Relaxed structures: Pbam Ca2SnO4(010) on Fd-3m Si(100)

5 cells of Ca2SnO4(010) on 6 of Si(100), with [102] along [01-3]; the film is strained by −1.3% and −4.5% in the plane and +3.2% along its normal. The learned potential PET-MAD placed the film on the substrate, for up to three pairs of terminations. DFT then relaxed up to 6 Å on each side of the interface, with the rest of the substrate held and the rest of the film rigid, and the same atoms of each slab alone.

The interface (40 Ca, 12 H, 80 O, 102 Si and 20 Sn atoms), relaxed in r2SCAN+rVV10:
254
Lattice="3.8403 7.6806 0 -7.6806 7.6806 0 0 0 57.6" pbc="T T F"
H -1.918 5.5 7.106
H 1.923 5.5 7.106
H -5.758 9.34 7.106
H -1.918 9.34 7.106
H 1.923 9.34 7.106
H -1.918 13.18 7.106
H -1.926 3.691 8.256
H -5.766 7.531 8.256
H -1.926 7.531 8.256
H 1.915 7.531 8.256
H -5.766 11.371 8.256
H -1.926 11.371 8.256
Si -1.92 2.223 8.48
Si -5.761 6.063 8.48
Si -1.92 6.063 8.48
Si 1.92 6.063 8.48
Si -5.761 9.904 8.48
Si -1.92 9.904 8.48
Si -0.001 1.896 9.771
Si -3.842 5.736 9.771
Si -0.001 5.736 9.771
Si -3.842 9.576 9.771
Si -0.001 9.576 9.771
Si -3.842 13.416 9.771
Si 0 3.818 11.128
Si -3.84 7.658 11.128
Si 0 7.658 11.128
Si -3.84 11.499 11.128
Si 0 11.499 11.128
Si -3.84 15.339 11.128
Si -1.921 3.842 12.484
Si 1.92 3.842 12.484
Si -5.761 7.683 12.484
Si -1.921 7.683 12.484
Si 1.92 7.683 12.484
Si -1.921 11.523 12.484
Si -1.92 1.92 13.838
Si -5.76 5.76 13.838
Si -1.92 5.76 13.838
Si 1.92 5.76 13.838
Si -5.76 9.601 13.838
Si -1.92 9.601 13.838
Si 0 1.92 15.196
Si -3.84 5.76 15.196
Si 0 5.76 15.196
Si -3.84 9.601 15.196
Si 0 9.601 15.196
Si -3.84 13.441 15.196
Si 0 0 16.554
Si -3.84 3.84 16.554
Si 0 3.84 16.554
Si -3.84 7.681 16.554
Si 0 7.681 16.554
Si -3.84 11.521 16.554
Si -1.92 3.84 17.912
Si 1.92 3.84 17.912
Si -5.76 7.681 17.912
Si -1.92 7.681 17.912
Si 1.92 7.681 17.912
Si -1.92 11.521 17.912
Si -1.92 1.92 19.269
Si -5.76 5.76 19.269
Si -1.92 5.76 19.269
Si 1.92 5.76 19.269
Si -5.76 9.601 19.269
Si -1.92 9.601 19.269
Si 0 1.92 20.627
Si -3.84 5.76 20.627
Si 0 5.76 20.627
Si -3.84 9.601 20.627
Si 0 9.601 20.627
Si -3.84 13.441 20.627
Si 0 0 21.985
Si -3.84 3.84 21.985
Si 0 3.84 21.985
Si -3.84 7.681 21.985
Si 0 7.681 21.985
Si -3.84 11.521 21.985
Si -1.92 3.84 23.343
Si 1.92 3.84 23.343
Si -5.76 7.681 23.343
Si -1.92 7.681 23.343
Si 1.92 7.681 23.343
Si -1.92 11.521 23.343
Si -1.92 1.92 24.7
Si -5.76 5.76 24.7
Si -1.92 5.76 24.7
Si 1.92 5.76 24.7
Si -5.76 9.601 24.7
Si -1.92 9.601 24.7
Si 0.002 1.974 26.034
Si -3.844 9.533 26.03
Si -3.857 13.33 26.026
Si -3.839 5.763 26.106
Si 0.004 5.813 26.053
Si 0.027 9.652 26.108
Si 3.776 7.637 27.209
Si 0.026 3.914 27.416
Si -0.037 7.719 27.447
Si -3.898 11.384 27.413
Si -3.766 3.895 27.543
Si -3.854 7.687 27.482
Si -5.92 7.575 28.662
Si 1.967 7.684 28.657
Si -5.791 11.375 28.846
Si -1.964 11.429 28.764
Si -1.77 4.07 28.902
Si -1.934 7.857 28.874
Si -1.497 1.963 29.943
Si 2.635 5.725 29.855
Si -2.696 13.322 29.906
Si -6.872 9.275 29.971
Si -2.509 9.735 30.318
Si -2.007 6.108 30.384
Ca -4.607 7.544 31.549
O -2.13 13.29 31.529
Ca -4.052 4.299 31.61
O -6.551 8.772 31.582
O -0.94 6.716 31.672
O -1.505 9.947 31.748
Ca 0.438 8.805 31.904
Ca -5.457 10.754 31.892
O 0.185 3.894 32.232
Ca 1.094 5.824 32.188
Ca -3.598 14.369 32.988
Ca -0.545 2.053 33.07
O -2.704 3.068 33.076
O -3.454 6.151 33.116
O 2.047 7.72 33.144
O -4.059 9.254 33.154
O -4.709 12.415 33.242
Ca -1.436 4.969 33.301
Ca -2.155 8.044 33.305
Ca -2.827 11.178 33.309
O -5.799 7.215 34.546
O -0.361 8.708 34.507
O 1.212 2.599 34.586
O 0.419 5.711 34.568
O -1.163 11.799 34.593
Sn -4.137 5.982 35.01
Sn -4.861 9.049 35.025
Sn 0.51 10.585 35.008
Sn 2.096 4.458 35.067
Sn 1.345 7.544 35.066
O -1.668 1.73 35.465
O -2.454 4.762 35.464
O -3.203 7.815 35.467
O -3.944 10.889 35.508
O 2.921 6.311 35.568
Ca 0.104 2.274 36.8
Ca -0.673 5.352 36.809
Ca -6.814 6.888 36.813
Ca -1.445 8.417 36.818
Ca -2.202 11.492 36.843
O 1.322 4.26 36.934
O -4.815 5.798 36.915
O 0.553 7.351 36.931
O -5.573 8.86 36.926
O -0.208 10.389 36.901
O -1.357 3.493 38.109
O -2.124 6.565 38.109
O 3.252 8.101 38.109
O -2.893 9.637 38.109
O -3.661 12.71 38.109
Ca -3.358 4.582 38.22
Ca 2.019 6.119 38.22
Ca -4.126 7.655 38.22
Ca 1.251 9.191 38.22
Ca -4.894 10.727 38.22
O 1.017 2.455 39.559
O 0.249 5.527 39.559
O -5.896 7.063 39.559
O -0.52 8.6 39.559
O -1.288 11.672 39.559
Sn 0.13 0.6 40.012
Sn -0.638 3.672 40.012
Sn -1.406 6.744 40.012
Sn -2.174 9.816 40.012
Sn -2.942 12.889 40.012
O -1.526 1.816 40.466
O -2.294 4.888 40.466
O 3.083 6.424 40.466
O -3.062 7.96 40.466
O -3.83 11.033 40.466
Ca -4.066 4.295 41.804
Ca 1.31 5.832 41.804
Ca -4.834 7.368 41.804
Ca 0.542 8.904 41.804
Ca -5.602 10.44 41.804
O 0.081 3.852 41.915
O -0.687 6.924 41.915
O -6.832 8.46 41.915
O -1.455 9.996 41.915
O -2.223 13.068 41.915
O -2.608 3.084 43.105
O -3.377 6.156 43.105
O 2 7.692 43.105
O -4.145 9.228 43.105
O -4.913 12.301 43.105
Ca -0.611 1.992 43.214
Ca -1.379 5.064 43.214
Ca -2.147 8.136 43.214
Ca -2.915 11.209 43.214
Ca -3.683 14.281 43.214
O 1.161 2.583 44.555
O 0.393 5.656 44.555
O -5.751 7.192 44.555
O -0.375 8.728 44.555
O -1.143 11.8 44.555
Sn 2.049 4.439 45.007
Sn -4.096 5.975 45.007
Sn 1.281 7.511 45.007
Sn -4.864 9.047 45.007
Sn 0.513 10.583 45.007
O -1.669 1.685 45.423
O -2.437 4.757 45.423
O 2.939 6.293 45.423
O -3.206 7.83 45.423
O -3.974 10.902 45.423
Ca 0.096 2.268 46.734
Ca -0.672 5.341 46.734
Ca -6.816 6.877 46.734
Ca -1.44 8.413 46.734
Ca -2.208 11.485 46.734
O 1.331 4.253 46.914
O -4.813 5.789 46.914
O 0.563 7.325 46.914
O -5.581 8.861 46.914
O -0.205 10.397 46.914
O -1.374 3.485 48.016
O -2.142 6.557 48.016
O 3.234 8.093 48.016
O -2.91 9.63 48.016
O -3.679 12.702 48.016
Ca -3.367 4.578 48.264
Ca 2.009 6.114 48.264
Ca -4.135 7.65 48.264
Ca 1.241 9.186 48.264
Ca -4.903 10.722 48.264
O 1.033 2.457 49.559
O 0.264 5.529 49.559
O -5.88 7.065 49.559
O -0.504 8.601 49.559
O -1.272 11.674 49.559
Sn 0.149 0.606 49.874
Sn -0.619 3.678 49.874
Sn -1.387 6.75 49.874
Sn -2.155 9.822 49.874
Sn -2.924 12.895 49.874
O -1.347 1.864 50.478
O -2.116 4.936 50.478
O -2.884 8.008 50.478
O -3.652 11.081 50.478
O -4.42 14.153 50.478

The strained slab of Pbam Ca2SnO4(010) alone (40 Ca, 80 O and 20 Sn atoms), relaxed in r2SCAN+rVV10:
140
Lattice="3.8403 7.6806 0 -7.6806 7.6806 0 0 0 32" pbc="T T F"
O 0.045 3.887 6.771
Ca 1.098 5.809 6.783
O -0.722 6.959 6.771
Ca -5.047 7.346 6.784
O -6.867 8.495 6.771
Ca 0.33 8.882 6.784
O -1.491 10.032 6.771
Ca -5.815 10.418 6.784
Ca -0.438 11.954 6.783
O -2.259 13.104 6.771
O -2.632 3.098 7.868
O -3.4 6.17 7.868
O 1.976 7.706 7.868
O -4.168 9.242 7.867
O -4.936 12.314 7.867
Ca -0.618 2.023 8.006
Ca -1.386 5.095 8.006
Ca -2.154 8.167 8.005
Ca -2.922 11.24 8.006
Ca -3.691 14.312 8.006
O 1.184 2.596 9.345
O 0.416 5.668 9.346
O -5.728 7.204 9.345
O -0.352 8.74 9.346
O -1.12 11.812 9.346
Sn 2.064 4.45 9.794
Sn -4.08 5.986 9.794
Sn 1.296 7.523 9.794
Sn -4.848 9.059 9.794
Sn 0.528 10.595 9.794
O -1.657 1.697 10.24
O -2.425 4.77 10.24
O 2.951 6.306 10.24
O -3.194 7.842 10.24
O -3.962 10.914 10.24
Ca 0.113 2.277 11.578
Ca -0.655 5.349 11.579
Ca -6.799 6.885 11.578
Ca -1.423 8.421 11.578
Ca -2.191 11.494 11.578
O 1.346 4.262 11.691
O -4.799 5.798 11.691
O 0.578 7.334 11.691
O -5.567 8.87 11.691
O -0.191 10.407 11.691
O -1.341 3.495 12.871
O -2.109 6.567 12.871
O 3.267 8.103 12.871
O -2.877 9.639 12.871
O -3.645 12.711 12.871
Ca -3.342 4.584 12.982
Ca 2.034 6.121 12.982
Ca -4.11 7.657 12.982
Ca 1.266 9.193 12.982
Ca -4.878 10.729 12.982
O 1.032 2.457 14.322
O 0.264 5.529 14.322
O -5.881 7.065 14.322
O -0.504 8.601 14.322
O -1.272 11.674 14.322
Sn 0.145 0.602 14.774
Sn -0.623 3.674 14.774
Sn -1.391 6.746 14.774
Sn -2.159 9.818 14.774
Sn -2.927 12.89 14.774
O -1.511 1.818 15.228
O -2.279 4.89 15.228
O 3.098 6.426 15.228
O -3.047 7.962 15.228
O -3.815 11.034 15.228
Ca -4.051 4.297 16.566
Ca 1.326 5.834 16.566
Ca -4.819 7.37 16.566
Ca 0.557 8.906 16.566
Ca -5.587 10.442 16.566
O 0.096 3.853 16.677
O -0.672 6.926 16.677
O -6.816 8.462 16.677
O -1.44 9.998 16.677
O -2.208 13.07 16.677
O -2.593 3.086 17.868
O -3.361 6.158 17.868
O 2.015 7.694 17.868
O -4.129 9.23 17.868
O -4.897 12.303 17.868
Ca -0.596 1.994 17.977
Ca -1.364 5.066 17.977
Ca -2.132 8.138 17.977
Ca -2.9 11.211 17.977
Ca -3.668 14.283 17.977
O 1.177 2.585 19.317
O 0.409 5.658 19.317
O -5.736 7.194 19.317
O -0.36 8.73 19.317
O -1.128 11.802 19.317
Sn 2.064 4.44 19.77
Sn -4.08 5.976 19.77
Sn 1.296 7.513 19.77
Sn -4.848 9.049 19.77
Sn 0.528 10.585 19.77
O -1.654 1.687 20.185
O -2.422 4.759 20.185
O 2.954 6.295 20.185
O -3.19 7.831 20.185
O -3.958 10.904 20.185
Ca 0.111 2.27 21.497
Ca -0.657 5.342 21.497
Ca -6.801 6.878 21.497
Ca -1.425 8.415 21.497
Ca -2.193 11.487 21.497
O 1.347 4.255 21.677
O -4.798 5.791 21.677
O 0.579 7.327 21.677
O -5.566 8.863 21.677
O -0.189 10.399 21.677
O -1.359 3.487 22.778
O -2.127 6.559 22.778
O 3.249 8.095 22.778
O -2.895 9.631 22.778
O -3.663 12.704 22.778
Ca -3.352 4.58 23.026
Ca 2.025 6.116 23.026
Ca -4.12 7.652 23.026
Ca 1.257 9.188 23.026
Ca -4.888 10.724 23.026
O 1.048 2.459 24.321
O 0.28 5.531 24.321
O -5.865 7.067 24.321
O -0.488 8.603 24.321
O -1.256 11.675 24.321
Sn 0.164 0.608 24.636
Sn -0.604 3.68 24.636
Sn -1.372 6.752 24.636
Sn -2.14 9.824 24.636
Sn -2.908 12.897 24.636
O -1.332 1.866 25.24
O -2.1 4.938 25.24
O -2.868 8.01 25.24
O -3.636 11.083 25.24
O -4.405 14.155 25.24

The interface (40 Ca, 12 H, 80 O, 102 Si and 20 Sn atoms), relaxed in r2SCAN+rVV10:
254
Lattice="3.8403 7.6806 0 -7.6806 7.6806 0 0 0 56" pbc="T T F"
H -1.918 5.5 6.526
H 1.923 5.5 6.526
H -5.758 9.34 6.526
H -1.918 9.34 6.526
H 1.923 9.34 6.526
H -1.918 13.18 6.526
H -1.926 3.691 7.676
H -5.766 7.531 7.676
H -1.926 7.531 7.676
H 1.915 7.531 7.676
H -5.766 11.371 7.676
H -1.926 11.371 7.676
Si -1.92 2.223 7.9
Si -5.761 6.063 7.9
Si -1.92 6.063 7.9
Si 1.92 6.063 7.9
Si -5.761 9.904 7.9
Si -1.92 9.904 7.9
Si -0.001 1.896 9.191
Si -3.842 5.736 9.191
Si -0.001 5.736 9.191
Si -3.842 9.576 9.191
Si -0.001 9.576 9.191
Si -3.842 13.416 9.191
Si 0 3.818 10.547
Si -3.84 7.658 10.547
Si 0 7.658 10.547
Si -3.84 11.499 10.547
Si 0 11.499 10.547
Si -3.84 15.339 10.547
Si -1.921 3.842 11.903
Si 1.92 3.842 11.903
Si -5.761 7.683 11.903
Si -1.921 7.683 11.903
Si 1.92 7.683 11.903
Si -1.921 11.523 11.903
Si -1.92 1.92 13.258
Si -5.76 5.76 13.258
Si -1.92 5.76 13.258
Si 1.92 5.76 13.258
Si -5.76 9.601 13.258
Si -1.92 9.601 13.258
Si 0 1.92 14.616
Si -3.84 5.76 14.616
Si 0 5.76 14.616
Si -3.84 9.601 14.616
Si 0 9.601 14.616
Si -3.84 13.441 14.616
Si 0 0 15.974
Si -3.84 3.84 15.974
Si 0 3.84 15.974
Si -3.84 7.681 15.974
Si 0 7.681 15.974
Si -3.84 11.521 15.974
Si -1.92 3.84 17.331
Si 1.92 3.84 17.331
Si -5.76 7.681 17.331
Si -1.92 7.681 17.331
Si 1.92 7.681 17.331
Si -1.92 11.521 17.331
Si -1.92 1.92 18.689
Si -5.76 5.76 18.689
Si -1.92 5.76 18.689
Si 1.92 5.76 18.689
Si -5.76 9.601 18.689
Si -1.92 9.601 18.689
Si 0 1.92 20.047
Si -3.84 5.76 20.047
Si 0 5.76 20.047
Si -3.84 9.601 20.047
Si 0 9.601 20.047
Si -3.84 13.441 20.047
Si 0 0 21.405
Si -3.84 3.84 21.405
Si 0 3.84 21.405
Si -3.84 7.681 21.405
Si 0 7.681 21.405
Si -3.84 11.521 21.405
Si -1.92 3.84 22.762
Si 1.92 3.84 22.762
Si -5.76 7.681 22.762
Si -1.92 7.681 22.762
Si 1.92 7.681 22.762
Si -1.92 11.521 22.762
Si -1.92 1.92 24.12
Si -5.76 5.76 24.12
Si -1.92 5.76 24.12
Si 1.92 5.76 24.12
Si -5.76 9.601 24.12
Si -1.92 9.601 24.12
Si -3.818 5.817 25.445
Si -3.818 9.534 25.441
Si -3.856 13.492 25.45
Si -0.026 1.987 25.453
Si 0.003 5.732 25.544
Si -0.011 9.544 25.549
Si -3.749 3.909 26.747
Si -3.765 11.493 26.662
Si 3.618 7.772 26.755
Si -3.826 7.681 26.906
Si 0.057 3.804 26.956
Si -0.041 7.594 27.019
Si -5.939 7.725 27.942
Si -1.866 11.627 28.012
Si -5.528 11.4 28.142
Si -1.943 3.856 28.247
Si 1.898 7.614 28.435
Si -2 7.575 28.47
Si -1.193 9.752 29.198
Si -2.643 13.525 29.157
Si 2.66 5.568 29.467
Si -5.472 9.409 29.473
Si 1.191 9.656 29.479
Si -2.058 5.552 29.872
O -4.574 8.713 30.679
O 2.198 4.999 30.945
O -3.378 5.343 30.875
O 0.954 7.298 30.994
O 1.133 9.903 31.134
Sn -5.827 6.834 31.426
Sn -1.089 11.44 31.438
Sn 0.774 2.257 31.499
Sn 0.124 5.472 31.499
Sn -0.398 8.452 31.824
O -7.375 8.027 32.016
O -2.59 12.633 32.111
O -0.454 3.609 32.235
O -1.865 9.689 32.261
O -1.295 6.754 32.358
Ca -4.585 12.189 33.14
O -4.982 7.117 33.206
Ca 2.326 7.513 33.237
Ca -3.784 9.087 33.156
O -5.77 10.174 33.162
O -0.339 11.689 33.305
Ca -2.234 2.934 33.387
O 1.081 5.588 33.353
Ca -3.039 5.989 33.374
O 0.431 8.666 33.619
O -3.874 14.008 34.549
O -0.743 1.705 34.582
Ca 0.46 3.721 34.639
O -1.554 4.791 34.613
O -2.386 7.901 34.601
O -3.172 10.948 34.555
Ca -1.911 12.879 34.599
Ca -0.355 6.775 34.734
Ca -6.468 8.291 34.652
Ca -1.156 9.868 34.727
O -3.971 5.823 35.965
O 1.425 7.358 36.046
O -4.75 8.901 36.021
O 0.65 10.444 36.016
O -5.503 11.975 36.027
Sn -2.309 4.608 36.468
Sn 3.068 6.144 36.468
Sn -3.077 7.681 36.468
Sn 2.3 9.217 36.468
Sn -3.845 10.753 36.468
O 0.115 0.32 36.921
O -0.653 3.393 36.921
O -1.422 6.465 36.921
O -2.19 9.537 36.921
O -2.958 12.609 36.921
Ca 1.118 3.984 38.26
Ca -5.027 5.52 38.26
Ca 0.349 7.056 38.26
Ca -5.795 8.593 38.26
Ca -0.419 10.129 38.26
O -3.027 4.43 38.371
O 2.35 5.966 38.371
O -3.795 7.502 38.371
O 1.582 9.039 38.371
O -4.563 10.575 38.371
O 0.43 2.127 39.56
O -0.338 5.199 39.56
O -6.482 6.735 39.56
O -1.106 8.271 39.56
O -1.874 11.343 39.56
Ca -1.571 3.216 39.671
Ca -2.339 6.288 39.671
Ca 3.038 7.824 39.671
Ca -3.107 9.361 39.671
Ca -3.875 12.433 39.671
O 2.035 4.161 41.011
O -4.109 5.697 41.011
O 1.267 7.233 41.011
O -4.877 8.769 41.011
O 0.499 10.305 41.011
Sn 1.149 2.305 41.464
Sn 0.381 5.378 41.464
Sn -5.764 6.914 41.464
Sn -0.388 8.45 41.464
Sn -1.156 11.522 41.464
O -0.507 3.522 41.917
O -1.275 6.594 41.917
O -7.419 8.13 41.917
O -2.043 9.666 41.917
O -2.811 12.738 41.917
Ca -2.279 2.929 43.255
Ca -3.047 6.001 43.255
Ca 2.329 7.537 43.255
Ca -3.815 9.074 43.255
Ca -4.583 12.146 43.255
O 1.1 5.558 43.366
O -5.045 7.094 43.366
O 0.332 8.63 43.366
O -5.813 10.166 43.366
O -0.436 11.702 43.366
O -0.822 1.718 44.557
O -1.59 4.79 44.557
O -2.358 7.862 44.557
O -3.126 10.934 44.557
O -3.894 14.007 44.557
Ca 0.408 3.698 44.666
Ca -0.36 6.77 44.666
Ca -6.505 8.306 44.666
Ca -1.128 9.842 44.666
Ca -1.896 12.915 44.666
O -3.961 5.818 45.996
O 1.416 7.354 45.996
O -4.729 8.89 45.996
O 0.648 10.426 45.996
O -5.497 11.963 45.996
Sn -2.305 4.601 46.453
Sn -3.073 7.674 46.453
Sn 2.303 9.21 46.453
Sn -3.841 10.746 46.453
Sn -4.609 13.818 46.453
O 0.115 0.313 46.884
O -0.653 3.385 46.884
O -1.421 6.458 46.884
O -2.189 9.53 46.884
O -2.957 12.602 46.884
Ca 1.139 3.956 48.236
Ca -5.005 5.492 48.236
Ca 0.371 7.028 48.236
Ca -5.774 8.564 48.236
Ca -0.397 10.101 48.236
O -2.989 4.419 48.376
O 2.388 5.955 48.376
O -3.757 7.491 48.376
O 1.62 9.027 48.376
O -4.525 10.564 48.376
O 0.473 2.093 49.469
Ca -1.346 3.245 49.489
O -0.295 5.165 49.469
Ca -2.115 6.317 49.489
O -6.439 6.701 49.469
Ca 3.262 7.854 49.489
O -1.063 8.238 49.469
Ca -2.883 9.39 49.489
O -1.831 11.31 49.469
Ca -3.651 12.462 49.489

The strained slab of Pbam Ca2SnO4(010) alone (40 Ca, 80 O and 20 Sn atoms), relaxed in r2SCAN+rVV10:
140
Lattice="3.8403 7.6806 0 -7.6806 7.6806 0 0 0 32" pbc="T T F"
O 1.753 4.29 6.766
O -4.392 5.826 6.765
O 0.984 7.362 6.765
O -5.16 8.898 6.766
O 0.216 10.434 6.766
Sn 1.021 2.475 7.348
Sn 0.253 5.548 7.348
Sn -5.892 7.084 7.348
Sn -0.515 8.62 7.348
Sn -1.283 11.692 7.348
O 0.14 0.624 7.677
O -0.628 3.696 7.676
O -1.396 6.768 7.677
O -2.164 9.841 7.677
O -2.932 12.913 7.677
Ca -2.377 3.111 8.965
Ca -3.145 6.183 8.966
Ca 2.231 7.719 8.965
Ca -3.914 9.255 8.966
Ca -4.682 12.327 8.966
O 1.005 5.74 9.207
O -5.14 7.276 9.207
O 0.237 8.812 9.207
O -5.908 10.348 9.207
O -0.531 11.885 9.207
O -0.933 1.901 10.316
O -1.701 4.973 10.317
O -2.469 8.045 10.317
O -3.237 11.117 10.316
O -4.005 14.19 10.316
Ca 0.305 3.886 10.489
Ca -0.463 6.958 10.489
Ca -6.608 8.494 10.489
Ca -1.231 10.03 10.489
Ca -2 13.102 10.489
O 2.069 4.467 11.804
O -4.076 6.003 11.804
O 1.301 7.539 11.804
O -4.844 9.075 11.804
O 0.533 10.611 11.804
Sn -1.65 1.712 12.224
Sn -2.418 4.784 12.224
Sn 2.959 6.32 12.224
Sn -3.186 7.857 12.224
Sn -3.954 10.929 12.224
O 0.005 0.496 12.676
O -0.763 3.569 12.676
O -1.531 6.641 12.676
O -2.299 9.713 12.676
O -3.067 12.785 12.676
Ca 1.008 4.16 14.016
Ca -5.136 5.696 14.016
Ca 0.24 7.232 14.016
Ca -5.904 8.768 14.016
Ca -0.528 10.305 14.016
O -3.136 4.606 14.127
O 2.24 6.142 14.127
O -3.904 7.678 14.127
O 1.472 9.214 14.127
O -4.672 10.751 14.127
O 0.321 2.303 15.316
O -0.447 5.375 15.316
O -6.591 6.911 15.316
O -1.215 8.447 15.316
O -1.983 11.519 15.316
Ca -1.68 3.392 15.427
Ca -2.448 6.464 15.427
Ca 2.929 8.001 15.427
Ca -3.216 9.537 15.427
Ca -3.984 12.609 15.427
O 1.926 4.337 16.766
O -4.218 5.873 16.766
O 1.158 7.409 16.766
O -4.986 8.945 16.766
O 0.39 10.481 16.766
Sn 1.039 2.482 17.219
Sn 0.271 5.554 17.219
Sn -5.873 7.09 17.219
Sn -0.497 8.626 17.219
Sn -1.265 11.698 17.219
O 0.152 0.625 17.673
O -0.616 3.698 17.673
O -1.384 6.77 17.673
O -2.152 9.842 17.673
O -2.92 12.914 17.673
Ca -2.388 3.105 19.011
Ca -3.157 6.177 19.011
Ca 2.22 7.713 19.011
Ca -3.925 9.25 19.011
Ca -4.693 12.322 19.011
O 0.99 5.734 19.122
O -5.154 7.27 19.122
O 0.222 8.806 19.122
O -5.922 10.342 19.122
O -0.546 11.878 19.122
O -0.931 1.894 20.312
O -1.699 4.966 20.312
O -2.467 8.038 20.312
O -3.235 11.11 20.312
O -4.003 14.182 20.312
Ca 0.299 3.874 20.421
Ca -0.469 6.946 20.421
Ca -6.614 8.482 20.421
Ca -1.238 10.018 20.421
Ca -2.006 13.091 20.421
O 2.075 4.458 21.752
O -4.07 5.994 21.752
O 1.307 7.53 21.752
O -4.838 9.066 21.752
O 0.539 10.602 21.752
Sn -1.646 1.705 22.209
Sn -2.414 4.777 22.209
Sn 2.962 6.314 22.209
Sn -3.182 7.85 22.209
Sn -3.95 10.922 22.209
O 0.006 0.489 22.639
O -0.762 3.561 22.639
O -1.53 6.634 22.639
O -2.298 9.706 22.639
O -3.066 12.778 22.639
Ca 1.03 4.132 23.992
Ca -5.115 5.668 23.992
Ca 0.262 7.204 23.992
Ca -5.883 8.74 23.992
Ca -0.506 10.277 23.992
O -3.098 4.595 24.132
O 2.278 6.131 24.132
O -3.866 7.667 24.132
O 1.51 9.203 24.132
O -4.634 10.739 24.132
O 0.364 2.269 25.224
Ca -1.456 3.421 25.245
O -0.404 5.341 25.224
Ca -2.224 6.493 25.245
O -6.549 6.877 25.224
Ca 3.153 8.03 25.245
O -1.172 8.414 25.224
Ca -2.992 9.566 25.245
O -1.94 11.486 25.224
Ca -3.76 12.638 25.245
